Relaxed structures: Pmn21 Cu2MgSiSe4(010) on I-42d CuInS2(101)

2 cells of Cu2MgSiSe4(010) on 3 of CuInS2(101), with [001] along [11-1]; the film is strained by +4.3% and −4.8% in the plane and +0.7% along its normal. The learned potential PET-MAD placed the film on the substrate, for up to three pairs of terminations. DFT then relaxed up to 6 Å on each side of the interface, with the rest of the substrate held and the rest of the film rigid, and the same atoms of each slab alone.

The interface (62 Cu, 30 In, 16 Mg, 60 S, 64 Se and 16 Si atoms), relaxed in r2SCAN+rVV10:
248
Lattice="-2.7485 6.1944 0 -13.7427 -6.1944 0 0 0 64" pbc="T T F"
S -12.278 -4.136 6.614
S -9.529 2.058 6.614
S -4.032 2.058 6.614
Cu -13.749 -5.532 7.251
Cu -11 0.662 7.251
Cu -5.503 0.662 7.251
Cu -13.433 -2.775 7.902
Cu -7.936 -2.775 7.902
Cu -5.187 3.42 7.902
S -12.501 -0.626 8.081
S -7.004 -0.626 8.081
S -1.507 -0.626 8.081
In -11.098 -4.754 8.662
In -8.35 1.441 8.662
In -2.853 1.441 8.662
S -15.016 -2.957 9.446
S -9.519 -2.957 9.446
S -6.77 3.237 9.446
In -10.993 -1.04 10.03
In -5.496 -1.04 10.03
In -2.747 5.154 10.03
S -12.349 -5.336 10.769
S -9.6 0.859 10.769
S -4.103 0.859 10.769
Cu -13.73 -3.565 11.252
Cu -8.233 -3.566 11.252
Cu -5.484 2.629 11.252
S -12.528 -1.709 11.864
S -7.031 -1.709 11.864
S -4.282 4.486 11.864
Cu -13.743 0.145 12.48
Cu -8.246 0.145 12.48
Cu -2.749 0.145 12.48
S -9.62 -4.267 12.953
S -6.871 1.927 12.953
S -1.374 1.927 12.953
In -10.994 -2.343 13.711
In -5.497 -2.343 13.711
In -2.749 3.852 13.711
S -14.957 -0.489 14.327
S -9.46 -0.489 14.327
S -3.963 -0.489 14.327
In -13.743 -4.83 14.943
In -10.994 1.364 14.943
In -5.497 1.364 14.943
S -12.368 -2.906 15.702
S -6.871 -2.906 15.702
S -4.123 3.289 15.702
Cu -13.743 -1.123 16.174
Cu -8.246 -1.123 16.174
Cu -2.748 -1.123 16.174
S -12.528 0.73 16.79
S -7.031 0.73 16.79
S -1.534 0.73 16.79
Cu -10.994 -3.611 17.406
Cu -8.246 2.584 17.406
Cu -2.749 2.584 17.406
S -15.117 -1.828 17.879
S -9.62 -1.828 17.879
S -4.123 -1.828 17.879
In -13.743 -6.098 18.638
In -10.994 0.097 18.638
In -5.497 0.096 18.638
S -12.209 -4.244 19.253
S -9.46 1.95 19.253
S -3.963 1.95 19.253
In -13.743 -2.391 19.869
In -8.246 -2.391 19.869
In -5.497 3.803 19.869
S -12.368 -0.467 20.628
S -6.871 -0.467 20.628
S -1.374 -0.467 20.628
Cu -10.994 -4.878 21.101
Cu -8.246 1.316 21.101
Cu -2.749 1.316 21.101
S -9.78 -3.025 21.716
S -7.031 3.17 21.716
S -1.534 3.17 21.716
Cu -10.994 -1.171 22.332
Cu -5.497 -1.171 22.332
Cu -2.749 5.023 22.332
S -15.117 0.611 22.805
S -9.62 0.611 22.805
S -4.123 0.611 22.805
In -13.743 -3.659 23.564
In -8.246 -3.659 23.564
In -5.497 2.536 23.564
S -12.209 -1.805 24.18
S -6.712 -1.805 24.18
S -3.963 4.389 24.18
In -13.743 0.048 24.796
In -8.246 0.048 24.796
In -2.749 0.048 24.796
S -6.921 1.98 25.5
S -1.333 1.957 25.544
S -9.592 -4.231 25.597
Cu -2.541 3.848 25.89
Cu -11.044 -2.471 26.105
Cu -5.587 -2.498 26.091
S -4.304 -0.65 26.612
S -9.729 -0.644 26.652
S -15.283 -0.469 26.665
Cu -5.464 1.241 27.121
S -4.151 3.099 27.274
Cu -13.851 -4.878 27.408
Cu -10.981 1.211 27.352
S -12.48 -3.059 27.852
S -9.468 2.88 27.905
In -8.061 -1.282 28.443
In -5.383 4.974 28.386
In -13.865 -1.1 28.644
S -6.454 0.462 28.98
S -12.28 0.723 29.217
S -1.477 0.781 29.155
In -3.178 2.537 29.471
In -10.837 -3.442 29.678
In -7.928 2.215 29.964
S -15.65 -1.677 30.231
S -9.702 -1.347 30.269
S -5.537 3.399 30.329
Se -6.774 -1.608 32.074
Se -13.936 -4.857 32.246
Se -3.682 0.016 32.233
Cu -15.782 -0.88 32.337
Se -10.668 -3.73 32.412
Cu -8.755 2.418 32.49
Cu -5.426 4.027 32.472
Mg -9.153 -1.714 32.923
Cu -12.243 0.496 32.871
Se -13.543 -1.363 33.227
Se -6.577 1.966 33.3
Si -5.606 -0.154 33.378
Si -12.679 -3.498 33.487
Se -10.046 0.682 33.558
Mg -2.258 1.45 33.725
Se -3.372 3.818 33.66
Mg -13.945 -0.177 35.488
Se -8.692 -2.687 35.56
Se -5.433 -0.823 35.564
Mg -7.117 3.001 35.581
Se -12.246 -3.98 35.666
Si -10.498 1.398 35.728
Si -3.637 4.48 35.82
Se -1.833 0.377 35.986
Cu -14.34 -3.927 36.811
Cu -10.76 -2.364 36.756
Cu -7.56 -0.915 36.763
Cu -4.075 0.703 36.799
Se -15.377 -1.771 36.924
Se -11.765 -0.15 36.866
Se -8.534 1.319 36.911
Se -4.925 2.945 36.927
Se -13.859 -4.801 39.013
Se -10.592 -3.339 39.004
Se -6.988 -1.704 39.013
Se -3.721 -0.242 39.004
Cu -15.709 -0.85 39.141
Cu -12.235 0.69 39.127
Cu -8.838 2.247 39.141
Cu -5.363 3.787 39.127
Se -13.489 -1.166 40.05
Se -6.618 1.932 40.05
Si -12.572 -3.287 40.151
Si -5.701 -0.19 40.151
Mg -9.162 -1.71 40.376
Se -10.191 0.696 40.399
Mg -2.291 1.387 40.376
Se -3.319 3.793 40.399
Se -12.259 -3.952 42.321
Se -5.387 -0.855 42.321
Mg -13.973 -0.16 42.352
Mg -7.101 2.937 42.352
Si -10.511 1.355 42.569
Si -3.64 4.452 42.569
Se -8.681 -2.719 42.675
Se -1.809 0.378 42.675
Cu -14.302 -3.951 43.592
Cu -10.902 -2.408 43.581
Cu -7.431 -0.854 43.592
Cu -4.031 0.69 43.581
Se -15.405 -1.789 43.721
Se -11.793 -0.163 43.707
Se -8.533 1.309 43.721
Se -4.922 2.934 43.707
Se -13.859 -4.801 45.826
Se -10.592 -3.339 45.817
Se -6.988 -1.704 45.826
Se -3.721 -0.242 45.817
Cu -12.235 0.69 45.94
Cu -5.363 3.787 45.94
Cu -15.709 -0.85 45.953
Cu -8.838 2.247 45.953
Se -13.489 -1.166 46.863
Se -6.618 1.932 46.863
Si -12.572 -3.287 46.964
Si -5.701 -0.19 46.964
Mg -9.162 -1.71 47.188
Se -10.191 0.696 47.212
Mg -2.291 1.387 47.188
Se -3.319 3.793 47.212
Se -12.259 -3.952 49.133
Se -5.387 -0.855 49.133
Mg -13.973 -0.16 49.165
Mg -7.101 2.937 49.165
Si -10.511 1.355 49.381
Si -3.64 4.452 49.381
Se -8.681 -2.719 49.488
Se -1.809 0.378 49.488
Cu -14.302 -3.951 50.404
Cu -10.902 -2.408 50.394
Cu -7.431 -0.854 50.404
Cu -4.031 0.69 50.394
Se -15.405 -1.789 50.533
Se -11.793 -0.163 50.52
Se -8.533 1.309 50.533
Se -4.922 2.934 50.52
Se -13.859 -4.801 52.639
Se -10.592 -3.339 52.629
Se -6.988 -1.704 52.639
Se -3.721 -0.242 52.629
Cu -15.709 -0.85 52.766
Cu -12.235 0.69 52.752
Cu -8.838 2.247 52.766
Cu -5.363 3.787 52.752
Se -13.488 -1.176 53.623
Se -6.617 1.922 53.623
Si -12.573 -3.286 53.742
Si -5.701 -0.189 53.742
Se -10.207 0.724 54.033
Se -3.335 3.821 54.033
Mg -9.165 -1.699 54.06
Mg -2.294 1.399 54.06
Se -12.26 -3.974 55.898
Se -5.389 -0.877 55.898
Mg -13.94 -0.217 55.95
Mg -7.069 2.88 55.95
Si -10.513 1.369 56.23
Si -3.642 4.466 56.23
Se -8.715 -2.68 56.443
Se -1.843 0.417 56.443
Cu -14.485 -3.672 56.592
Cu -11.012 -2.103 56.587
Cu -7.614 -0.575 56.592
Cu -4.14 0.995 56.587
Se -15.431 -1.71 57.391
Se -11.828 -0.083 57.383
Se -8.56 1.387 57.391
Se -4.956 3.014 57.383

The strained slab of Pmn21 Cu2MgSiSe4(010) alone (32 Cu, 16 Mg, 64 Se and 16 Si atoms), relaxed in r2SCAN+rVV10:
128
Lattice="-2.7485 6.1944 0 -13.7427 -6.1944 0 0 0 38.4" pbc="T T F"
Se -13.884 -4.736 6.58
Se -10.589 -3.263 6.583
Se -7.013 -1.639 6.58
Se -3.718 -0.166 6.583
Cu -15.803 -0.574 7.353
Cu -12.392 0.951 7.357
Cu -8.932 2.523 7.353
Cu -5.521 4.047 7.357
Se -13.509 -1.129 7.474
Se -6.638 1.968 7.474
Si -12.559 -3.279 7.719
Si -5.688 -0.182 7.72
Mg -9.107 -1.771 8.037
Mg -2.236 1.326 8.037
Se -10.175 0.665 8.094
Se -3.304 3.763 8.094
Se -12.281 -3.903 9.919
Se -5.41 -0.806 9.919
Mg -13.966 -0.12 9.853
Mg -7.094 2.977 9.853
Si -10.495 1.369 10.256
Si -3.624 4.466 10.256
Se -8.681 -2.72 10.363
Se -1.81 0.378 10.364
Cu -14.303 -3.917 11.218
Cu -10.928 -2.394 11.213
Cu -7.432 -0.82 11.218
Cu -4.057 0.703 11.213
Se -15.357 -1.747 11.34
Se -11.82 -0.153 11.328
Se -8.485 1.35 11.34
Se -4.948 2.944 11.328
Se -13.86 -4.788 13.445
Se -10.593 -3.326 13.435
Se -6.989 -1.691 13.445
Se -3.722 -0.229 13.435
Cu -15.71 -0.837 13.572
Cu -12.235 0.703 13.558
Cu -8.839 2.26 13.572
Cu -5.364 3.8 13.558
Se -13.49 -1.153 14.482
Se -6.619 1.945 14.482
Si -12.573 -3.274 14.583
Si -5.701 -0.177 14.583
Mg -9.163 -1.697 14.807
Se -10.191 0.709 14.831
Mg -2.291 1.4 14.807
Se -3.32 3.806 14.831
Se -12.259 -3.939 16.752
Se -5.388 -0.842 16.752
Mg -13.973 -0.147 16.784
Mg -7.102 2.95 16.784
Si -10.512 1.368 17
Si -3.64 4.465 17
Se -8.681 -2.706 17.107
Se -1.81 0.391 17.107
Cu -14.303 -3.938 18.023
Cu -10.903 -2.395 18.013
Cu -7.431 -0.841 18.023
Cu -4.031 0.702 18.013
Se -11.794 -0.15 18.139
Se -4.922 2.947 18.139
Se -15.405 -1.776 18.152
Se -8.534 1.322 18.152
Se -10.593 -3.326 20.248
Se -3.722 -0.229 20.248
Se -13.86 -4.788 20.257
Se -6.989 -1.691 20.257
Cu -15.71 -0.837 20.385
Cu -12.235 0.703 20.371
Cu -8.839 2.26 20.385
Cu -5.364 3.8 20.371
Se -13.49 -1.153 21.294
Se -6.619 1.945 21.294
Si -12.573 -3.274 21.395
Si -5.701 -0.177 21.395
Mg -9.163 -1.697 21.619
Se -10.191 0.709 21.643
Mg -2.291 1.4 21.619
Se -3.32 3.806 21.643
Se -12.259 -3.939 23.565
Se -5.388 -0.842 23.565
Mg -13.973 -0.147 23.596
Mg -7.102 2.95 23.596
Si -10.512 1.368 23.812
Si -3.64 4.465 23.812
Se -8.681 -2.706 23.919
Se -1.81 0.391 23.919
Cu -14.303 -3.938 24.836
Cu -10.903 -2.395 24.825
Cu -7.431 -0.841 24.836
Cu -4.031 0.702 24.825
Se -15.405 -1.776 24.965
Se -11.794 -0.15 24.951
Se -8.534 1.322 24.965
Se -4.922 2.947 24.951
Se -13.86 -4.788 27.07
Se -10.593 -3.326 27.061
Se -6.989 -1.691 27.07
Se -3.722 -0.229 27.061
Cu -15.71 -0.837 27.197
Cu -12.235 0.703 27.183
Cu -8.839 2.26 27.197
Cu -5.364 3.8 27.183
Se -13.489 -1.163 28.055
Se -6.617 1.935 28.055
Si -12.573 -3.273 28.173
Si -5.702 -0.176 28.173
Mg -9.166 -1.686 28.491
Se -10.207 0.737 28.465
Mg -2.295 1.412 28.491
Se -3.336 3.834 28.465
Se -12.261 -3.961 30.329
Se -5.389 -0.864 30.329
Mg -13.941 -0.204 30.382
Mg -7.069 2.893 30.382
Si -10.514 1.382 30.661
Si -3.643 4.479 30.661
Se -8.715 -2.667 30.874
Se -1.844 0.43 30.874
Cu -14.486 -3.659 31.023
Cu -11.012 -2.09 31.018
Cu -7.615 -0.562 31.023
Cu -4.141 1.008 31.018
Se -15.432 -1.697 31.822
Se -11.828 -0.07 31.814
Se -8.56 1.4 31.822
Se -4.957 3.027 31.814

The interface (62 Cu, 30 In, 16 Mg, 60 S, 64 Se and 16 Si atoms), relaxed in r2SCAN+rVV10:
248
Lattice="-2.7485 6.1944 0 -13.7427 -6.1944 0 0 0 64" pbc="T T F"
S -12.39 -0.529 6.506
S -6.893 -0.529 6.506
S -1.396 -0.528 6.506
S -14.881 -2.906 7.707
S -9.383 -2.906 7.707
S -6.635 3.288 7.707
In -13.353 1.217 7.791
In -7.856 1.217 7.791
In -2.358 1.217 7.791
In -10.977 -1.175 8.371
In -5.48 -1.175 8.371
In -2.731 5.019 8.371
S -12.477 -5.368 9.289
S -9.729 0.827 9.289
S -4.232 0.827 9.289
Cu -13.845 -3.522 9.646
Cu -8.348 -3.522 9.646
Cu -5.6 2.672 9.646
S -12.506 -1.733 10.291
S -7.009 -1.733 10.291
S -4.26 4.461 10.291
Cu -13.725 0.115 10.893
Cu -8.227 0.115 10.893
Cu -2.73 0.115 10.893
S -9.634 -4.272 11.402
S -6.885 1.922 11.402
S -1.388 1.922 11.402
In -10.994 -2.343 12.15
In -5.497 -2.343 12.15
In -2.749 3.852 12.15
S -14.957 -0.489 12.766
S -9.46 -0.489 12.766
S -3.963 -0.489 12.766
In -13.743 -4.83 13.382
In -10.994 1.364 13.382
In -5.497 1.364 13.382
S -12.368 -2.906 14.141
S -6.871 -2.906 14.141
S -4.123 3.289 14.141
Cu -13.743 -1.123 14.614
Cu -8.246 -1.123 14.614
Cu -2.748 -1.123 14.614
S -12.528 0.73 15.229
S -7.031 0.73 15.229
S -1.534 0.73 15.229
Cu -10.994 -3.611 15.845
Cu -8.246 2.584 15.845
Cu -2.749 2.584 15.845
S -15.117 -1.828 16.318
S -9.62 -1.828 16.318
S -4.123 -1.828 16.318
In -13.743 -6.098 17.077
In -10.994 0.097 17.077
In -5.497 0.096 17.077
S -12.209 -4.244 17.692
S -9.46 1.95 17.692
S -3.963 1.95 17.692
In -13.743 -2.391 18.308
In -8.246 -2.391 18.308
In -5.497 3.803 18.308
S -12.368 -0.467 19.067
S -6.871 -0.467 19.067
S -1.374 -0.467 19.067
Cu -10.994 -4.878 19.54
Cu -8.246 1.316 19.54
Cu -2.749 1.316 19.54
S -9.78 -3.025 20.156
S -7.031 3.17 20.156
S -1.534 3.17 20.156
Cu -10.994 -1.171 20.771
Cu -5.497 -1.171 20.771
Cu -2.749 5.023 20.771
S -15.117 0.611 21.244
S -9.62 0.611 21.244
S -4.123 0.611 21.244
In -13.743 -3.659 22.003
In -8.246 -3.659 22.003
In -5.497 2.536 22.003
S -12.209 -1.805 22.619
S -6.712 -1.805 22.619
S -3.963 4.389 22.619
In -13.743 0.048 23.235
In -8.246 0.048 23.235
In -2.749 0.048 23.235
S -9.62 -4.222 23.993
S -6.871 1.973 23.993
S -1.374 1.973 23.993
Cu -10.994 -2.439 24.466
Cu -5.497 -2.439 24.466
Cu -2.749 3.755 24.466
S -15.277 -0.586 25.082
S -9.78 -0.586 25.082
S -4.282 -0.586 25.082
Cu -13.666 -4.867 25.633
Cu -11.041 1.234 25.734
Cu -5.496 1.265 25.694
S -9.646 3.033 26.122
S -4.114 3.037 26.149
S -12.346 -3.097 26.22
In -13.754 -1.191 26.948
In -2.675 -1.199 26.88
In -8.323 -1.308 26.952
S -1.217 0.715 27.417
S -6.754 0.539 27.484
S -12.301 0.743 27.615
In -8.176 2.507 28.047
In -2.809 2.484 28.204
In -11.19 -3.697 28.366
S -15.2 -1.707 28.917
S -9.874 -1.589 28.945
Cu -5.134 0.123 28.893
S -6.73 4.335 28.891
Cu -13.481 -5.926 28.99
Cu -10.699 0.575 29.162
Cu -8.303 -2.756 29.776
S -3.896 1.476 30.088
S -9.426 2.137 30.1
Cu -5.566 2.882 30.07
S -12.649 -4.322 30.258
Cu -13.741 -2.423 30.442
Cu -11.992 -4.973 32.318
Se -13.778 -0.982 32.336
Se -10.554 0.413 32.29
Se -6.855 2.332 32.266
Se -3.623 3.885 32.435
Cu -8.505 -3.599 32.794
Cu -5.118 -1.887 32.971
Cu -1.739 -0.276 33.121
Se -10.79 -3.114 33.288
Se -4.012 0.173 33.278
Si -11.79 -1.027 33.504
Si -4.914 2.336 33.489
Mg -8.383 0.705 33.593
Se -14.014 -4.772 33.748
Se -7.335 -1.74 33.712
Mg -15.244 -2.468 33.817
Mg -10.359 -4.096 35.615
Mg -3.517 -0.893 35.597
Se -12.082 -0.307 35.66
Se -5.251 2.881 35.685
Si -13.832 -5.506 35.913
Si -6.99 -2.429 35.892
Se -8.813 1.644 35.944
Se -15.667 -1.421 36.087
Cu -13.438 -1.798 36.941
Cu -10.021 -0.229 36.914
Cu -6.616 1.314 36.906
Cu -3.182 2.876 36.903
Se -12.521 -4.01 37.035
Se -8.976 -2.409 37.021
Se -5.691 -0.91 37.008
Se -2.095 0.73 37.025
Se -13.765 -0.824 39.128
Se -10.498 0.639 39.137
Se -6.893 2.274 39.128
Se -3.626 3.736 39.137
Cu -12.122 -4.853 39.251
Cu -8.648 -3.313 39.264
Cu -5.251 -1.755 39.251
Cu -1.776 -0.216 39.264
Se -10.868 -2.997 40.174
Se -3.996 0.1 40.174
Si -11.785 -0.875 40.275
Si -4.914 2.222 40.275
Se -14.166 -4.859 40.523
Mg -15.195 -2.453 40.499
Se -7.295 -1.762 40.523
Mg -8.324 0.644 40.499
Se -12.098 -0.211 42.444
Se -5.227 2.887 42.444
Mg -10.384 -4.003 42.476
Mg -3.513 -0.905 42.476
Si -13.846 -5.518 42.692
Si -6.975 -2.421 42.692
Se -15.676 -1.444 42.799
Se -8.805 1.653 42.799
Cu -13.455 -1.755 43.705
Cu -10.055 -0.212 43.715
Cu -6.584 1.342 43.705
Cu -3.184 2.885 43.715
Se -12.564 -4 43.831
Se -8.952 -2.374 43.844
Se -5.693 -0.903 43.831
Se -2.081 0.723 43.844
Se -13.765 -0.824 45.94
Se -10.498 0.639 45.95
Se -6.893 2.274 45.94
Se -3.626 3.736 45.95
Cu -12.122 -4.853 46.063
Cu -8.648 -3.313 46.077
Cu -5.251 -1.755 46.063
Cu -1.776 -0.216 46.077
Se -10.868 -2.997 46.986
Se -3.996 0.1 46.986
Si -11.785 -0.875 47.088
Si -4.914 2.222 47.088
Se -14.166 -4.859 47.335
Mg -15.195 -2.453 47.312
Se -7.295 -1.762 47.335
Mg -8.324 0.644 47.312
Mg -10.384 -4.003 49.289
Mg -3.513 -0.905 49.289
Se -12.098 -0.211 49.257
Se -5.227 2.887 49.257
Si -13.846 -5.518 49.505
Si -6.975 -2.421 49.505
Se -15.676 -1.444 49.611
Se -8.805 1.653 49.611
Cu -13.455 -1.755 50.518
Cu -10.055 -0.212 50.528
Cu -6.584 1.342 50.518
Cu -3.184 2.885 50.528
Se -12.564 -4 50.644
Se -5.693 -0.903 50.644
Se -8.952 -2.374 50.657
Se -2.081 0.723 50.657
Se -13.765 -0.824 52.753
Se -10.498 0.639 52.762
Se -6.893 2.274 52.753
Se -3.626 3.736 52.762
Cu -12.122 -4.853 52.876
Cu -8.648 -3.313 52.889
Cu -5.251 -1.755 52.876
Cu -1.776 -0.216 52.889
Se -10.869 -2.987 53.747
Se -3.998 0.11 53.747
Si -11.784 -0.876 53.865
Si -4.913 2.221 53.865
Se -14.15 -4.886 54.157
Mg -15.192 -2.464 54.184
Se -7.279 -1.789 54.157
Mg -8.32 0.633 54.184
Se -12.097 -0.189 56.021
Se -5.225 2.908 56.021
Mg -10.417 -3.946 56.074
Mg -3.546 -0.849 56.074
Si -13.844 -5.531 56.353
Si -6.972 -2.434 56.353
Se -15.642 -1.483 56.566
Se -8.771 1.614 56.566
Cu -13.345 -2.06 56.71
Cu -9.872 -0.491 56.715
Cu -6.474 1.037 56.71
Cu -3 2.606 56.715
Se -12.529 -4.08 57.506
Se -8.926 -2.453 57.515
Se -5.658 -0.982 57.506
Se -2.055 0.645 57.515
